Relaxed point defects in In6MoO12 (R-3)

Each is one defect in a periodic cell, named by the atoms that it adds and removes. Nearby atoms may have rearranged, and its site needn't be the most stable one. Unless it was free, the lattice is the bulk crystal's, which may come from another functional.

Na in place of one In atom (In23Mo4NaO48, charge -2), loosely relaxed in r2SCAN:
76
Lattice="-4.7544 -8.2349 0 4.7544 -8.2349 0 0 -5.49 11.9321" pbc="T T T"
Mo -4.744 -8.239 0.01
In 0.873 -13.028 0.202
In -2.198 -10.716 0.196
In 1.352 -9.208 0.204
O -1.139 -12.642 0.546
O -0.847 -9.181 0.545
O 1.985 -11.143 0.567
O 0.938 -15.165 1.047
O -4.048 -9.691 1.049
O 3.168 -8.114 1.055
O 1.55 -5.617 1.845
O -0.912 -6.817 1.91
O -0.663 -3.992 1.914
O 0.845 -12.788 2.424
O -1.954 -10.818 2.409
O 1.146 -9.324 2.441
In -1.405 -12.785 2.779
In 2.234 -11.298 2.812
In -0.855 -8.952 2.834
Mo -0.006 -5.524 2.958
In 1.257 -14.698 3.238
In -3.87 -10.328 3.178
In 2.574 -7.984 3.232
O -0.883 -14.662 3.422
O 3.649 -9.896 3.505
O -2.787 -8.415 3.472
O 0.66 -6.879 4.042
O -1.582 -5.25 4
O 1.026 -4.169 3.98
O -0.875 -12.073 4.787
O 1.614 -11.1 4.903
O -0.623 -9.341 4.975
O 1.213 -14.853 5.383
O -3.888 -10.053 5.424
O 2.702 -8.145 5.377
Na -0.887 -14.437 5.771
In 3.387 -10.015 5.76
In -2.531 -8.488 5.758
Mo -0.007 -11.03 5.98
In -3.438 -11.99 6.131
In 2.534 -13.472 6.155
In 0.865 -7.594 6.171
O -2.885 -13.903 6.547
O 3.869 -11.927 6.51
O -1.118 -7.099 6.583
O 0.693 -12.41 7.04
O -1.591 -10.876 7.024
O 0.942 -9.668 7.055
O -0.903 -17.788 7.889
O 1.63 -16.699 7.918
O -0.632 -15.004 8.019
O 2.763 -13.55 8.421
O -3.648 -12.042 8.4
O 0.857 -7.299 8.47
In -2.576 -13.949 8.674
In 3.872 -11.66 8.753
In -1.367 -7.267 8.78
Mo -0.021 -16.46 8.92
In 0.845 -13.081 9.147
In -2.262 -10.648 9.136
In 1.327 -9.212 9.144
O -1.147 -12.6 9.478
O 1.97 -11.151 9.499
O -0.857 -9.184 9.521
O 1.023 -15.179 10.022
O 0.682 -17.96 10.051
O -1.555 -16.407 10.054
O -3.151 -13.861 10.845
O 4.057 -12.298 10.864
O -0.898 -6.83 10.888
O 0.842 -12.791 11.377
O -1.967 -10.824 11.406
O 1.136 -9.34 11.379
In -1.365 -12.775 11.714
In 2.213 -11.264 11.712
In -0.863 -8.927 11.752

Na in place of one In atom (In23Mo4NaO48), loosely relaxed in r2SCAN:
76
Lattice="-4.7544 -8.2349 0 4.7544 -8.2349 0 0 -5.49 11.9321" pbc="T T T"
In 0.874 -13.036 0.194
In -2.243 -10.596 0.164
In 1.294 -9.166 0.207
O -1.143 -12.565 0.504
O 1.999 -11.096 0.474
O -0.866 -9.152 0.572
O 1.012 -15.127 0.944
O -4.13 -9.622 1.12
O 3.146 -8.018 1.059
O 1.529 -5.556 1.917
O -0.766 -4.092 1.886
O -1.064 -6.814 1.979
O 0.883 -12.736 2.36
O -2.019 -10.792 2.445
O 1.147 -9.282 2.414
In -1.285 -12.743 2.714
In 2.223 -11.21 2.719
In -0.868 -8.885 2.866
In 1.413 -14.713 2.996
Mo -0.013 -5.48 3.001
In -3.871 -10.235 3.247
In 2.613 -7.946 3.23
O -0.734 -14.656 3.378
O 3.637 -9.886 3.507
O -2.809 -8.355 3.703
O 0.661 -6.903 4
O -1.773 -5.442 4.115
O 0.725 -4.173 4.088
O -0.928 -12.094 4.761
O 1.604 -11.121 4.827
O -0.551 -9.375 4.945
O 2.685 -8.131 5.356
O -3.928 -10.102 5.461
Na -1.005 -14.318 5.615
In 3.387 -9.997 5.784
Mo 0.073 -11.057 5.887
In -2.425 -8.741 5.925
In 0.847 -7.59 6.145
In 2.538 -13.535 6.211
In -3.456 -12.002 6.225
O 0.933 -15.172 6.258
O -1.16 -7.148 6.53
O -2.893 -13.914 6.642
O 3.828 -11.918 6.553
O -1.608 -10.84 6.929
O 0.717 -12.43 6.988
O 0.963 -9.705 7.012
O 0.104 -15.189 7.446
O -0.946 -17.765 7.922
O 1.811 -16.965 8.089
O 2.766 -13.592 8.448
O 0.782 -7.315 8.405
O -3.647 -11.99 8.475
In -2.701 -13.974 8.79
In 3.848 -11.681 8.751
In -1.337 -7.318 8.755
Mo 0.081 -16.532 8.965
In -2.109 -10.684 9.037
In 1.407 -9.187 9.078
In 0.867 -13.03 9.154
O -1.149 -12.702 9.427
O 1.968 -11.138 9.512
O -0.741 -9.217 9.544
O -1.606 -16.023 9.745
O 0.908 -15.129 9.98
O 0.535 -17.863 10.089
O -3.157 -13.941 10.901
O 4.071 -12.251 10.877
O -0.921 -6.793 10.864
O -2.007 -10.804 11.284
O 0.808 -12.738 11.402
O 1.192 -9.252 11.365
In -1.438 -12.746 11.748
In 2.2 -11.222 11.729
In -0.851 -8.965 11.715
Mo 4.683 -13.744 11.929

Na in place of one In atom (In23Mo4NaO48, charge +2), loosely relaxed in r2SCAN:
76
Lattice="-4.7544 -8.2349 0 4.7544 -8.2349 0 0 -5.49 11.9321" pbc="T T T"
Mo 4.714 -8.258 0.031
In -2.164 -10.667 0.065
In 1.405 -9.191 0.111
In 0.938 -13.098 0.359
O -1.11 -12.632 0.494
O 1.99 -11.136 0.537
O -0.793 -9.219 0.486
O 3.04 -7.82 0.971
O 0.948 -15.205 1.079
O 0.326 -1.439 1.183
O 1.504 -5.57 1.931
O -0.89 -6.87 1.958
O -0.802 -4.076 2.022
O -2.112 -10.778 2.329
O 1.136 -9.28 2.383
O 0.869 -12.763 2.486
In -1.379 -12.721 2.665
In 2.182 -11.151 2.78
In -0.899 -8.967 2.756
In 2.541 -7.83 3.046
Mo -0.062 -5.521 3.027
In 1.252 -14.759 3.18
In -3.964 -10.273 3.269
O -0.851 -14.591 3.47
O -2.792 -8.42 3.62
O 3.536 -9.701 3.683
O 0.869 -6.892 4.126
O -1.702 -5.618 4.132
O 0.756 -4.164 4.083
O -0.994 -11.902 4.68
O 1.657 -11.224 4.884
O -0.487 -9.323 4.9
O -3.868 -10.134 5.502
Na -0.944 -13.873 5.594
O 0.889 -15.201 5.844
Mo 0.014 -10.942 5.8
In -2.444 -8.678 5.845
In 3.345 -10.035 5.868
O -1.315 -16.111 5.977
In 2.466 -13.503 6.205
In -3.544 -12.05 6.208
In 0.855 -7.455 6.205
O -1.212 -7.139 6.543
O 3.84 -11.974 6.56
O -2.822 -13.895 6.682
O -0.299 -15.552 6.76
O 1.315 -9.494 6.82
O 0.67 -12.441 6.925
O -1.325 -10.688 7.066
O -0.782 -17.915 7.979
O 1.728 -16.883 8.037
O 2.724 -13.586 8.424
O 0.7 -7.268 8.442
O -3.594 -11.975 8.453
In -2.704 -14.01 8.844
In 3.863 -11.784 8.766
In -1.404 -7.292 8.799
In 1.361 -9.181 9.04
Mo 0.129 -16.726 9.051
In 0.843 -12.94 9.083
In -2.075 -10.739 9.13
O -1.179 -12.723 9.462
O 1.986 -11.11 9.493
O -1.629 -16.093 9.634
O -0.791 -9.203 9.565
O 0.791 -15.099 9.721
O 0.603 -17.875 10.264
O 4.177 -12.306 10.831
O 3.649 -15.01 10.926
O -3.153 -14.063 10.994
O 0.837 -12.789 11.306
O -1.97 -10.852 11.387
O 1.185 -9.267 11.369
In -1.321 -12.79 11.731
In 2.227 -11.295 11.745
In -0.83 -8.918 11.784

Na in place of one In atom (In23Mo4NaO48, charge +4), loosely relaxed in r2SCAN:
76
Lattice="-4.7544 -8.2349 0 4.7544 -8.2349 0 0 -5.49 11.9321" pbc="T T T"
Mo 4.727 -8.25 0.038
In -2.135 -10.68 0.053
In 1.434 -9.193 0.107
In 0.942 -13.094 0.384
O -1.114 -12.649 0.511
O -0.772 -9.209 0.483
O 1.988 -11.156 0.574
O 3.029 -7.767 0.952
O 0.947 -15.222 1.084
O 0.25 -1.435 1.193
O 1.496 -5.61 1.94
O -0.881 -6.841 1.953
O -0.763 -4.022 2.119
O -2.123 -10.749 2.291
O 1.134 -9.27 2.383
O 0.864 -12.785 2.515
In -1.447 -12.711 2.677
In 2.164 -11.142 2.799
In -0.906 -8.992 2.753
In 2.507 -7.789 3.016
Mo -0.104 -5.545 3.036
In 1.228 -14.772 3.18
In -3.991 -10.303 3.239
O -0.875 -14.576 3.525
O -2.786 -8.416 3.636
O 3.518 -9.643 3.725
O 0.963 -4.165 4.05
O 0.846 -6.872 4.147
O -1.664 -5.609 4.162
O -0.916 -11.815 4.626
O 1.705 -11.249 4.908
O -0.434 -9.258 4.924
O -3.894 -10.141 5.492
Na -0.933 -13.748 5.604
O 0.885 -15.18 5.78
Mo 0.055 -10.923 5.807
In -2.418 -8.747 5.849
In 3.348 -10.043 5.864
O -1.252 -15.991 6.026
In 2.473 -13.47 6.22
In -3.553 -12.096 6.167
In 0.738 -7.494 6.185
O 3.862 -11.98 6.556
O -1.298 -7.147 6.567
O -0.2 -15.513 6.694
O -2.81 -13.976 6.661
O 1.366 -9.483 6.806
O 0.648 -12.453 6.916
O -1.314 -10.672 7.047
O -0.78 -17.88 7.932
O 1.692 -16.911 8.03
O 2.714 -13.573 8.42
O -3.574 -12.026 8.387
O 0.656 -7.283 8.419
In 3.877 -11.779 8.757
In -1.458 -7.289 8.838
In -2.717 -14.058 8.863
Mo 0.114 -16.756 9.093
In 0.847 -12.929 9.097
In -2.07 -10.767 9.121
In 1.337 -9.186 9.062
O -1.189 -12.755 9.444
O 2.006 -11.099 9.491
O -1.643 -16.093 9.625
O -0.811 -9.207 9.561
O 0.8 -15.135 9.712
O 0.556 -17.945 10.269
O 4.216 -12.346 10.794
O 3.584 -15.019 10.952
O -3.156 -14.122 11.007
O 0.838 -12.794 11.288
O -1.973 -10.862 11.389
O 1.177 -9.264 11.373
In -1.306 -12.798 11.702
In 2.218 -11.295 11.746
In -0.833 -8.903 11.796

Na in place of one In atom (In23Mo4NaO48, charge -1, atomic moments summing to 0.9 μB), loosely relaxed in r2SCAN:
76
Lattice="-4.7544 -8.2349 0 4.7544 -8.2349 0 0 -5.49 11.9321" pbc="T T T"
Mo 4.738 -8.25 0.032
In 0.874 -13.037 0.171
In -2.202 -10.689 0.179
In 1.335 -9.218 0.213
O -1.133 -12.636 0.529
O 1.977 -11.151 0.556
O -0.839 -9.169 0.569
O 0.948 -15.158 1.016
O -4.066 -9.677 1.065
O 3.16 -8.114 1.063
O -0.936 -6.757 1.91
O 1.546 -5.626 1.856
O -0.605 -3.893 1.967
O 0.867 -12.79 2.417
O -1.968 -10.814 2.393
O 1.139 -9.309 2.453
In -1.413 -12.774 2.754
In 2.238 -11.283 2.816
In -0.872 -8.987 2.84
Mo -0.024 -5.537 2.97
In 1.251 -14.707 3.207
In -3.911 -10.36 3.16
In 2.552 -7.946 3.226
O -0.882 -14.648 3.409
O -2.791 -8.421 3.457
O 3.619 -9.838 3.552
O -1.529 -5.19 4.027
O 1.101 -4.166 4.001
O 0.652 -6.863 4.064
O -0.861 -12.066 4.772
O 1.62 -11.099 4.918
O -0.609 -9.324 4.994
O 1.25 -14.821 5.345
O -3.915 -10.017 5.42
O 2.679 -8.067 5.406
In -2.544 -8.468 5.729
Na -0.845 -14.359 5.761
In 3.356 -9.985 5.779
Mo -0.011 -11.059 5.987
In -3.458 -11.953 6.093
In 2.552 -13.453 6.173
In 0.782 -7.685 6.164
O 3.876 -11.9 6.532
O -2.928 -13.926 6.565
O -1.143 -7.097 6.607
O 0.663 -12.436 7.044
O -1.602 -10.865 7.008
O 0.977 -9.7 7.056
O -0.919 -17.768 7.875
O 1.603 -16.684 7.908
O -0.66 -15.012 7.967
O -3.6 -12.157 8.325
O 2.766 -13.541 8.432
O 0.855 -7.322 8.447
In -2.554 -14.036 8.776
In 3.93 -11.622 8.786
In -1.372 -7.265 8.799
Mo -0.024 -16.425 8.874
In -2.241 -10.693 9.135
In 0.881 -13.046 9.177
In 1.32 -9.226 9.154
O -1.13 -12.63 9.475
O 1.999 -11.145 9.511
O -0.867 -9.194 9.503
O 0.635 -18.143 9.957
O -1.542 -16.387 10.041
O 1.016 -15.238 10.026
O 4.061 -12.342 10.849
O -3.113 -13.913 10.876
O -0.885 -6.847 10.891
O 0.85 -12.8 11.38
O -1.939 -10.82 11.407
O 1.141 -9.329 11.376
In -1.38 -12.78 11.722
In 2.212 -11.259 11.719
In -0.857 -8.934 11.767

Na in place of one In atom (In23Mo4NaO48, charge +1, atomic moments summing to 0.9 μB), loosely relaxed in r2SCAN:
76
Lattice="-4.7544 -8.2349 0 4.7544 -8.2349 0 0 -5.49 11.9321" pbc="T T T"
Mo 4.679 -8.27 0.008
In -2.25 -10.604 0.205
In 1.308 -9.174 0.195
In 0.897 -13.069 0.262
O -1.142 -12.582 0.535
O 1.987 -11.107 0.456
O -0.846 -9.168 0.55
O -3.73 -6.912 0.957
O -4.128 -9.651 1.122
O 3.169 -8.019 1.081
O 1.53 -5.566 1.911
O -0.769 -4.098 1.879
O -1.062 -6.82 1.98
O 0.902 -12.736 2.389
O 1.162 -9.276 2.406
O -1.999 -10.78 2.459
In -1.269 -12.736 2.721
In 2.24 -11.194 2.699
In -0.848 -8.875 2.863
In 1.434 -14.725 3.006
Mo 0.008 -5.475 2.989
In -3.859 -10.225 3.246
In 2.617 -7.936 3.241
O -0.719 -14.649 3.392
O 3.647 -9.875 3.511
O -2.786 -8.359 3.734
O 0.657 -6.898 4.008
O -1.768 -5.435 4.118
O 0.733 -4.171 4.083
O -0.928 -12.059 4.766
O 1.634 -11.125 4.815
O -0.481 -9.357 4.95
O 2.688 -8.108 5.372
O -3.914 -10.102 5.457
Na -1.06 -14.236 5.575
In 3.407 -9.975 5.756
Mo 0.126 -11.053 5.868
In -2.371 -8.825 5.934
In 0.82 -7.589 6.141
In 2.604 -13.478 6.182
In -3.439 -11.994 6.23
O 0.855 -15.208 6.315
O -1.241 -7.159 6.527
O 3.859 -11.874 6.569
O -2.924 -13.916 6.654
O -1.59 -10.808 6.923
O 0.751 -12.456 6.953
O 0.992 -9.72 7.021
O 0.048 -15.102 7.394
O -0.864 -17.724 7.867
O 1.758 -16.966 8.122
O 2.777 -13.584 8.418
O 0.729 -7.313 8.388
O -3.622 -11.985 8.489
In -2.708 -14.005 8.802
In 3.872 -11.719 8.766
In -1.38 -7.312 8.781
In -2.034 -10.75 9.034
Mo 0.084 -16.669 9.055
In 0.888 -13.011 9.143
In 1.377 -9.172 9.085
O -1.131 -12.731 9.421
O 2.004 -11.115 9.492
O -0.76 -9.218 9.538
O -1.603 -15.997 9.663
O 0.919 -15.151 9.872
O 0.398 -17.959 10.2
O -3.157 -13.967 10.908
O 4.062 -12.295 10.875
O -0.946 -6.812 10.883
O -2.004 -10.817 11.275
O 1.203 -9.251 11.349
O 0.839 -12.757 11.375
In -1.437 -12.763 11.748
In 2.218 -11.223 11.719
In -0.848 -8.972 11.713

Na in place of one In atom (In23Mo4NaO48, charge +3, atomic moments summing to 0.9 μB), loosely relaxed in r2SCAN:
76
Lattice="-4.7544 -8.2349 0 4.7544 -8.2349 0 0 -5.49 11.9321" pbc="T T T"
Mo 4.709 -8.271 0.023
In -2.164 -10.673 0.076
In 1.397 -9.186 0.125
In 0.941 -13.104 0.364
O -1.115 -12.636 0.5
O 1.992 -11.137 0.535
O -0.797 -9.216 0.494
O 3.03 -7.79 0.958
O 0.978 -15.203 1.055
O 0.286 -1.405 1.228
O 1.496 -5.58 1.942
O -0.909 -6.863 1.975
O -0.797 -4.062 2.035
O -2.124 -10.773 2.331
O 1.137 -9.276 2.386
O 0.872 -12.759 2.487
In -1.373 -12.72 2.658
In 2.182 -11.14 2.772
In -0.904 -8.971 2.756
In 2.529 -7.804 3.025
Mo -0.065 -5.515 3.023
In 1.284 -14.763 3.135
In -3.976 -10.267 3.281
O -0.833 -14.591 3.485
O 3.516 -9.669 3.74
O -2.79 -8.424 3.654
O 0.873 -6.878 4.135
O -1.705 -5.612 4.144
O 0.757 -4.15 4.093
O -1.007 -11.853 4.664
O 1.658 -11.254 4.881
O -0.448 -9.291 4.912
O -3.892 -10.133 5.523
Na -0.921 -13.798 5.576
O 0.881 -15.185 5.837
Mo 0.031 -10.938 5.786
In 3.332 -10.069 5.873
In -2.42 -8.734 5.855
O -1.254 -16.015 6.019
In 2.482 -13.48 6.203
In -3.54 -12.079 6.195
In 0.771 -7.472 6.184
O -1.271 -7.146 6.548
O 3.857 -11.981 6.573
O -0.223 -15.549 6.727
O -2.802 -13.949 6.658
O 1.382 -9.476 6.792
O 0.658 -12.454 6.909
O -1.301 -10.656 7.062
O -0.77 -17.885 7.943
O 1.696 -16.883 8.037
O 2.717 -13.581 8.423
O -3.579 -12.005 8.418
O 0.673 -7.276 8.415
In 3.875 -11.78 8.771
In -1.433 -7.293 8.813
In -2.714 -14.042 8.853
In 1.349 -9.181 9.043
Mo 0.119 -16.744 9.096
In 0.845 -12.937 9.095
In -2.061 -10.766 9.123
O -1.183 -12.753 9.451
O 1.994 -11.103 9.483
O -1.634 -16.092 9.625
O -0.799 -9.206 9.552
O 0.806 -15.128 9.74
O 0.571 -17.932 10.271
O 4.189 -12.316 10.823
O 3.654 -15.018 10.931
O -3.159 -14.105 10.999
O 0.827 -12.789 11.302
O -1.966 -10.855 11.373
O 1.181 -9.265 11.369
In -1.335 -12.794 11.735
In 2.228 -11.301 11.742
In -0.836 -8.934 11.774
